Relaxed structures from a DFT study of CF2 adsorbed on diamond(100)-(2×1), with one H on each dimer atom

They can include metastable forms and reference structures, such as a clean host or a free molecule. Learned potentials proposed many of the starting structures, and made any amorphous part.

A slab (C129F2H32), relaxed in r2SCAN+rVV10 with the first 64 atoms held:
163
Lattice="10.0616 0 0 0 10.0616 0 0 0 25" pbc="T T F"
H 0 0.053 5.001
H 2.515 0.054 5
H 5.031 0.055 5
H 7.546 0.054 5
H 0 2.539 5.028
H 2.516 2.54 5.028
H 5.031 2.541 5.029
H 7.546 2.54 5.028
H 0 5.085 5
H 2.516 5.085 5
H 5.031 5.085 5.001
H 7.546 5.085 5
H 0 7.57 5.028
H 2.517 7.57 5.029
H 5.031 7.57 5.028
H 7.545 7.57 5.029
C 0 0.473 6.012
C 2.515 0.473 6.011
C 5.031 0.474 6.012
C 7.546 0.473 6.011
C 0 2.096 6.029
C 2.515 2.097 6.029
C 5.031 2.097 6.03
C 7.546 2.097 6.029
C 0 5.504 6.012
C 2.515 5.504 6.012
C 5.031 5.504 6.012
C 7.546 5.504 6.012
C 0 7.127 6.03
C 2.516 7.127 6.03
C 5.031 7.127 6.029
C 7.546 7.127 6.03
C 1.258 0.11 6.818
C 3.773 0.11 6.818
C 6.288 0.11 6.818
C 8.804 0.11 6.818
C 1.258 2.446 6.843
C 3.773 2.446 6.844
C 6.289 2.446 6.844
C 8.804 2.446 6.843
C 1.258 5.141 6.818
C 3.773 5.141 6.819
C 6.288 5.141 6.819
C 8.804 5.141 6.818
C 1.258 7.477 6.843
C 3.774 7.477 6.843
C 6.288 7.477 6.843
C 8.804 7.477 6.843
C 1.258 3.808 7.638
C 3.773 3.808 7.638
C 6.289 3.808 7.638
C 8.804 3.808 7.638
C 1.258 8.839 7.638
C 3.773 8.839 7.638
C 6.288 8.839 7.638
C 8.804 8.839 7.638
C 1.258 1.258 7.823
C 3.773 1.258 7.823
C 6.288 1.258 7.823
C 8.804 1.258 7.823
C 1.258 6.289 7.823
C 3.773 6.289 7.824
C 6.288 6.289 7.824
C 8.804 6.289 7.823
C 0 3.809 8.563
C 2.515 3.809 8.563
C 5.031 3.809 8.563
C 7.546 3.809 8.563
C 0 8.839 8.563
C 2.515 8.839 8.563
C 5.031 8.839 8.563
C 7.546 8.839 8.563
C 0 1.261 8.675
C 2.515 1.261 8.675
C 5.03 1.261 8.675
C 7.546 1.261 8.675
C 0 6.292 8.675
C 2.515 6.292 8.675
C 5.031 6.292 8.675
C 7.546 6.292 8.675
C 0.001 2.556 9.456
C 2.515 2.556 9.457
C 5.03 2.556 9.456
C 7.546 2.556 9.456
C 0 7.587 9.457
C 2.515 7.587 9.457
C 5.031 7.587 9.457
C 7.546 7.587 9.457
C 0 0.008 9.568
C 2.515 0.008 9.569
C 5.03 0.008 9.569
C 7.546 0.008 9.568
C 0 5.039 9.569
C 2.515 5.039 9.569
C 5.031 5.039 9.569
C 7.546 5.039 9.569
C 1.258 2.558 10.308
C 3.773 2.558 10.308
C 6.288 2.559 10.307
C 8.804 2.559 10.307
C 1.258 7.589 10.308
C 3.773 7.589 10.309
C 6.289 7.589 10.308
C 8.804 7.589 10.308
C 1.258 0.009 10.494
C 3.773 0.009 10.494
C 6.288 0.008 10.494
C 8.804 0.008 10.493
C 1.258 5.04 10.494
C 3.773 5.04 10.495
C 6.289 5.04 10.494
C 8.804 5.04 10.494
C 1.258 1.371 11.289
C 3.773 1.371 11.289
C 6.287 1.371 11.287
C 8.805 1.371 11.287
C 1.258 3.707 11.313
C 3.773 3.707 11.313
C 6.288 3.707 11.312
C 8.805 3.707 11.312
C 1.258 6.402 11.289
C 3.773 6.402 11.29
C 6.289 6.402 11.29
C 8.804 6.402 11.29
C 1.258 8.738 11.313
C 3.773 8.738 11.313
C 6.289 8.738 11.313
C 8.804 8.738 11.313
C 0 1.721 12.102
C 2.515 1.721 12.103
C 5.031 1.721 12.103
C 7.546 1.722 12.095
C 0 3.344 12.12
C 2.515 3.344 12.12
C 5.031 3.344 12.12
C 7.546 3.344 12.118
C 0 6.753 12.103
C 2.515 6.752 12.103
C 5.031 6.753 12.103
C 7.546 6.753 12.103
C 0 8.376 12.12
C 2.515 8.375 12.12
C 5.031 8.376 12.12
C 7.546 8.376 12.121
H -0.001 1.278 13.104
H 2.515 1.28 13.105
H 5.032 1.279 13.104
H 7.546 1.261 13.094
H 0 3.763 13.131
H 2.515 3.763 13.131
H 5.031 3.763 13.131
H 7.546 3.77 13.126
H 0 6.312 13.105
H 2.515 6.312 13.105
H 5.031 6.312 13.105
H 7.546 6.313 13.106
H 2.515 8.794 13.131
H 5.032 8.795 13.131
H 7.546 8.796 13.132
H 10.06 8.795 13.131
C 7.566 1.708 15.331
F 8.603 2.505 15.346
F 6.536 2.514 15.356

A slab (C129F2H32), relaxed in r2SCAN+rVV10 with the first 64 atoms held:
163
Lattice="10.0616 0 0 0 10.0616 0 0 0 25" pbc="T T F"
H 0 0.053 5.001
H 2.515 0.054 5
H 5.031 0.055 5
H 7.546 0.054 5
H 0 2.539 5.028
H 2.516 2.54 5.028
H 5.031 2.541 5.029
H 7.546 2.54 5.028
H 0 5.085 5
H 2.516 5.085 5
H 5.031 5.085 5.001
H 7.546 5.085 5
H 0 7.57 5.028
H 2.517 7.57 5.029
H 5.031 7.57 5.028
H 7.545 7.57 5.029
C 0 0.473 6.012
C 2.515 0.473 6.011
C 5.031 0.474 6.012
C 7.546 0.473 6.011
C 0 2.096 6.029
C 2.515 2.097 6.029
C 5.031 2.097 6.03
C 7.546 2.097 6.029
C 0 5.504 6.012
C 2.515 5.504 6.012
C 5.031 5.504 6.012
C 7.546 5.504 6.012
C 0 7.127 6.03
C 2.516 7.127 6.03
C 5.031 7.127 6.029
C 7.546 7.127 6.03
C 1.258 0.11 6.818
C 3.773 0.11 6.818
C 6.288 0.11 6.818
C 8.804 0.11 6.818
C 1.258 2.446 6.843
C 3.773 2.446 6.844
C 6.289 2.446 6.844
C 8.804 2.446 6.843
C 1.258 5.141 6.818
C 3.773 5.141 6.819
C 6.288 5.141 6.819
C 8.804 5.141 6.818
C 1.258 7.477 6.843
C 3.774 7.477 6.843
C 6.288 7.477 6.843
C 8.804 7.477 6.843
C 1.258 3.808 7.638
C 3.773 3.808 7.638
C 6.289 3.808 7.638
C 8.804 3.808 7.638
C 1.258 8.839 7.638
C 3.773 8.839 7.638
C 6.288 8.839 7.638
C 8.804 8.839 7.638
C 1.258 1.258 7.823
C 3.773 1.258 7.823
C 6.288 1.258 7.823
C 8.804 1.258 7.823
C 1.258 6.289 7.823
C 3.773 6.289 7.824
C 6.288 6.289 7.824
C 8.804 6.289 7.823
C 0 3.809 8.563
C 2.515 3.809 8.563
C 5.031 3.809 8.563
C 7.546 3.809 8.563
C 0 8.839 8.563
C 2.515 8.839 8.563
C 5.031 8.839 8.563
C 7.546 8.839 8.563
C 0 1.261 8.675
C 2.515 1.261 8.675
C 5.031 1.261 8.675
C 7.546 1.261 8.675
C 0 6.292 8.675
C 2.515 6.292 8.675
C 5.031 6.292 8.675
C 7.546 6.292 8.675
C 0 2.556 9.456
C 2.515 2.556 9.456
C 5.031 2.556 9.456
C 7.547 2.555 9.456
C 0 7.587 9.457
C 2.515 7.587 9.457
C 5.031 7.587 9.457
C 7.546 7.587 9.457
C 0 0.008 9.569
C 2.515 0.008 9.568
C 5.031 0.008 9.568
C 7.546 0.008 9.568
C 0 5.039 9.569
C 2.515 5.039 9.569
C 5.031 5.039 9.569
C 7.546 5.039 9.569
C 1.258 2.558 10.308
C 3.773 2.559 10.307
C 6.289 2.559 10.307
C 8.804 2.558 10.308
C 1.258 7.589 10.308
C 3.773 7.589 10.308
C 6.288 7.589 10.308
C 8.804 7.589 10.308
C 1.258 0.009 10.494
C 3.773 0.008 10.493
C 6.289 0.008 10.493
C 8.804 0.009 10.494
C 1.258 5.04 10.494
C 3.773 5.04 10.494
C 6.288 5.04 10.494
C 8.804 5.04 10.494
C 1.258 1.371 11.289
C 3.772 1.37 11.287
C 6.29 1.37 11.287
C 8.804 1.371 11.289
C 1.258 3.707 11.313
C 3.772 3.707 11.312
C 6.289 3.707 11.312
C 8.804 3.707 11.313
C 1.258 6.402 11.289
C 3.773 6.402 11.29
C 6.288 6.402 11.29
C 8.804 6.402 11.289
C 1.258 8.738 11.313
C 3.773 8.738 11.313
C 6.288 8.738 11.313
C 8.804 8.738 11.313
C 0 1.721 12.103
C 2.515 1.721 12.102
C 5.031 1.722 12.095
C 7.546 1.721 12.102
C 0 3.344 12.12
C 2.515 3.344 12.12
C 5.031 3.344 12.118
C 7.546 3.344 12.12
C 0 6.752 12.103
C 2.515 6.753 12.103
C 5.031 6.753 12.103
C 7.546 6.753 12.103
C 0 8.375 12.12
C 2.515 8.376 12.12
C 5.031 8.376 12.121
C 7.546 8.376 12.12
H 0 1.28 13.105
H 2.516 1.278 13.104
H 5.031 1.26 13.093
H 7.546 1.278 13.104
H 0 3.763 13.131
H 2.515 3.763 13.131
H 5.031 3.77 13.126
H 7.546 3.763 13.131
H 0 6.312 13.105
H 2.515 6.312 13.105
H 5.031 6.313 13.106
H 7.546 6.312 13.105
H 0 8.794 13.131
H 2.516 8.795 13.131
H 5.031 8.796 13.132
H 7.545 8.795 13.131
C 5.047 1.697 15.326
F 6.079 2.501 15.344
F 4.012 2.497 15.355

A slab (C129F2H32), relaxed in r2SCAN+rVV10 with the first 64 atoms held:
163
Lattice="10.0616 0 0 0 10.0616 0 0 0 25" pbc="T T F"
H 0 0.053 5.001
H 2.515 0.054 5
H 5.031 0.055 5
H 7.546 0.054 5
H 0 2.539 5.028
H 2.516 2.54 5.028
H 5.031 2.541 5.029
H 7.546 2.54 5.028
H 0 5.085 5
H 2.516 5.085 5
H 5.031 5.085 5.001
H 7.546 5.085 5
H 0 7.57 5.028
H 2.517 7.57 5.029
H 5.031 7.57 5.028
H 7.545 7.57 5.029
C 0 0.473 6.012
C 2.515 0.473 6.011
C 5.031 0.474 6.012
C 7.546 0.473 6.011
C 0 2.096 6.029
C 2.515 2.097 6.029
C 5.031 2.097 6.03
C 7.546 2.097 6.029
C 0 5.504 6.012
C 2.515 5.504 6.012
C 5.031 5.504 6.012
C 7.546 5.504 6.012
C 0 7.127 6.03
C 2.516 7.127 6.03
C 5.031 7.127 6.029
C 7.546 7.127 6.03
C 1.258 0.11 6.818
C 3.773 0.11 6.818
C 6.288 0.11 6.818
C 8.804 0.11 6.818
C 1.258 2.446 6.843
C 3.773 2.446 6.844
C 6.289 2.446 6.844
C 8.804 2.446 6.843
C 1.258 5.141 6.818
C 3.773 5.141 6.819
C 6.288 5.141 6.819
C 8.804 5.141 6.818
C 1.258 7.477 6.843
C 3.774 7.477 6.843
C 6.288 7.477 6.843
C 8.804 7.477 6.843
C 1.258 3.808 7.638
C 3.773 3.808 7.638
C 6.289 3.808 7.638
C 8.804 3.808 7.638
C 1.258 8.839 7.638
C 3.773 8.839 7.638
C 6.288 8.839 7.638
C 8.804 8.839 7.638
C 1.258 1.258 7.823
C 3.773 1.258 7.823
C 6.288 1.258 7.823
C 8.804 1.258 7.823
C 1.258 6.289 7.823
C 3.773 6.289 7.824
C 6.288 6.289 7.824
C 8.804 6.289 7.823
C 0 3.809 8.563
C 2.515 3.809 8.563
C 5.031 3.809 8.563
C 7.546 3.809 8.563
C 0 8.839 8.563
C 2.515 8.839 8.563
C 5.031 8.839 8.563
C 7.546 8.839 8.563
C 0 1.261 8.675
C 2.515 1.261 8.675
C 5.031 1.261 8.675
C 7.546 1.261 8.675
C 0 6.292 8.675
C 2.515 6.292 8.675
C 5.031 6.292 8.676
C 7.546 6.292 8.675
C 0.001 2.556 9.456
C 2.515 2.556 9.457
C 5.03 2.556 9.457
C 7.546 2.556 9.456
C 0 7.587 9.457
C 2.515 7.587 9.457
C 5.031 7.587 9.457
C 7.546 7.587 9.457
C 0 0.008 9.568
C 2.515 0.008 9.569
C 5.03 0.008 9.568
C 7.546 0.008 9.568
C 0 5.039 9.569
C 2.515 5.039 9.569
C 5.031 5.039 9.569
C 7.546 5.039 9.569
C 1.258 2.558 10.308
C 3.773 2.558 10.308
C 6.288 2.559 10.308
C 8.804 2.559 10.307
C 1.258 7.589 10.308
C 3.773 7.589 10.309
C 6.288 7.589 10.309
C 8.804 7.589 10.308
C 1.258 0.009 10.494
C 3.773 0.009 10.494
C 6.288 0.008 10.494
C 8.804 0.009 10.493
C 1.258 5.04 10.495
C 3.773 5.04 10.495
C 6.289 5.04 10.495
C 8.804 5.04 10.494
C 1.258 1.371 11.289
C 3.772 1.371 11.288
C 6.288 1.37 11.288
C 8.805 1.371 11.287
C 1.258 3.707 11.313
C 3.773 3.707 11.313
C 6.288 3.707 11.313
C 8.804 3.707 11.313
C 1.258 6.402 11.29
C 3.773 6.402 11.29
C 6.289 6.402 11.29
C 8.804 6.402 11.29
C 1.258 8.738 11.313
C 3.773 8.738 11.313
C 6.288 8.738 11.313
C 8.804 8.738 11.313
C 0 1.721 12.103
C 2.515 1.721 12.103
C 5.03 1.721 12.101
C 7.547 1.722 12.095
C 0 3.344 12.12
C 2.515 3.344 12.12
C 5.031 3.344 12.12
C 7.546 3.343 12.119
C 0 6.753 12.103
C 2.515 6.752 12.103
C 5.031 6.752 12.103
C 7.546 6.753 12.103
C 0 8.376 12.12
C 2.515 8.375 12.12
C 5.031 8.375 12.12
C 7.546 8.376 12.12
H 2.516 1.28 13.105
H 5.023 1.277 13.101
H 7.562 1.274 13.098
H 10.058 1.281 13.105
H -0.001 3.762 13.131
H 2.515 3.763 13.131
H 5.031 3.762 13.132
H 7.547 3.76 13.132
H 0 6.312 13.105
H 2.515 6.312 13.105
H 5.031 6.312 13.105
H 7.546 6.312 13.106
H -0.001 8.795 13.131
H 2.515 8.795 13.131
H 5.031 8.794 13.131
H 7.548 8.795 13.132
F 6.186 0.26 15.36
C 7.078 1.218 15.386
F 6.374 2.319 15.41

A slab (C129F2H32), relaxed in r2SCAN+rVV10 with the first 64 atoms held:
163
Lattice="10.0616 0 0 0 10.0616 0 0 0 25" pbc="T T F"
H 0 0.053 5.001
H 2.515 0.054 5
H 5.031 0.055 5
H 7.546 0.054 5
H 0 2.539 5.028
H 2.516 2.54 5.028
H 5.031 2.541 5.029
H 7.546 2.54 5.028
H 0 5.085 5
H 2.516 5.085 5
H 5.031 5.085 5.001
H 7.546 5.085 5
H 0 7.57 5.028
H 2.517 7.57 5.029
H 5.031 7.57 5.028
H 7.545 7.57 5.029
C 0 0.473 6.012
C 2.515 0.473 6.011
C 5.031 0.474 6.012
C 7.546 0.473 6.011
C 0 2.096 6.029
C 2.515 2.097 6.029
C 5.031 2.097 6.03
C 7.546 2.097 6.029
C 0 5.504 6.012
C 2.515 5.504 6.012
C 5.031 5.504 6.012
C 7.546 5.504 6.012
C 0 7.127 6.03
C 2.516 7.127 6.03
C 5.031 7.127 6.029
C 7.546 7.127 6.03
C 1.258 0.11 6.818
C 3.773 0.11 6.818
C 6.288 0.11 6.818
C 8.804 0.11 6.818
C 1.258 2.446 6.843
C 3.773 2.446 6.844
C 6.289 2.446 6.844
C 8.804 2.446 6.843
C 1.258 5.141 6.818
C 3.773 5.141 6.819
C 6.288 5.141 6.819
C 8.804 5.141 6.818
C 1.258 7.477 6.843
C 3.774 7.477 6.843
C 6.288 7.477 6.843
C 8.804 7.477 6.843
C 1.258 3.808 7.638
C 3.773 3.808 7.638
C 6.289 3.808 7.638
C 8.804 3.808 7.638
C 1.258 8.839 7.638
C 3.773 8.839 7.638
C 6.288 8.839 7.638
C 8.804 8.839 7.638
C 1.258 1.258 7.823
C 3.773 1.258 7.823
C 6.288 1.258 7.823
C 8.804 1.258 7.823
C 1.258 6.289 7.823
C 3.773 6.289 7.824
C 6.288 6.289 7.824
C 8.804 6.289 7.823
C 0 3.808 8.563
C 2.515 3.808 8.563
C 5.031 3.808 8.563
C 7.546 3.809 8.563
C 0 8.84 8.563
C 2.515 8.839 8.563
C 5.031 8.84 8.563
C 7.546 8.839 8.563
C 0 1.261 8.675
C 2.515 1.261 8.675
C 5.031 1.261 8.675
C 7.546 1.261 8.675
C 0 6.292 8.675
C 2.515 6.291 8.675
C 5.031 6.292 8.675
C 7.546 6.292 8.675
C 0 2.556 9.457
C 2.515 2.556 9.457
C 5.031 2.556 9.457
C 7.546 2.556 9.457
C 0 7.587 9.456
C 2.515 7.586 9.456
C 5.031 7.587 9.457
C 7.546 7.587 9.457
C 0 0.009 9.568
C 2.515 0.009 9.568
C 5.031 0.009 9.569
C 7.546 0.008 9.569
C 0 5.039 9.569
C 2.515 5.039 9.569
C 5.031 5.039 9.569
C 7.546 5.039 9.569
C 1.258 2.558 10.308
C 3.773 2.558 10.308
C 6.288 2.558 10.308
C 8.804 2.558 10.308
C 1.257 7.588 10.307
C 3.773 7.588 10.307
C 6.289 7.589 10.308
C 8.804 7.589 10.308
C 1.258 0.009 10.494
C 3.773 0.009 10.494
C 6.288 0.009 10.494
C 8.804 0.009 10.494
C 1.258 5.039 10.494
C 3.773 5.039 10.495
C 6.289 5.04 10.495
C 8.804 5.04 10.494
C 1.258 1.371 11.289
C 3.773 1.371 11.289
C 6.288 1.371 11.289
C 8.804 1.371 11.289
C 1.258 3.707 11.314
C 3.773 3.706 11.314
C 6.288 3.707 11.313
C 8.804 3.707 11.313
C 1.257 6.402 11.289
C 3.774 6.402 11.289
C 6.289 6.402 11.289
C 8.804 6.402 11.289
C 1.257 8.738 11.311
C 3.774 8.738 11.311
C 6.289 8.738 11.313
C 8.804 8.738 11.313
C 0 1.721 12.103
C 2.515 1.72 12.104
C 5.031 1.721 12.103
C 7.546 1.721 12.103
C 0 3.344 12.12
C 2.515 3.344 12.12
C 5.031 3.344 12.12
C 7.546 3.344 12.12
C 0 6.753 12.103
C 2.515 6.753 12.101
C 5.031 6.753 12.103
C 7.546 6.752 12.103
C 0 8.375 12.12
C 2.515 8.374 12.112
C 5.031 8.375 12.12
C 7.546 8.375 12.12
H 0.001 1.28 13.105
H 2.515 1.279 13.106
H 5.03 1.28 13.105
H 7.546 1.281 13.105
H 0 3.763 13.131
H 2.515 3.762 13.132
H 5.031 3.763 13.131
H 7.546 3.763 13.131
H 0 6.312 13.105
H 2.515 6.305 13.101
H 5.031 6.312 13.105
H 7.546 6.312 13.105
H 0.001 8.796 13.13
H 2.516 8.814 13.12
H 5.03 8.796 13.13
H 7.546 8.795 13.131
F 3.575 7.529 15.342
C 2.546 8.338 15.343
F 1.508 7.542 15.359
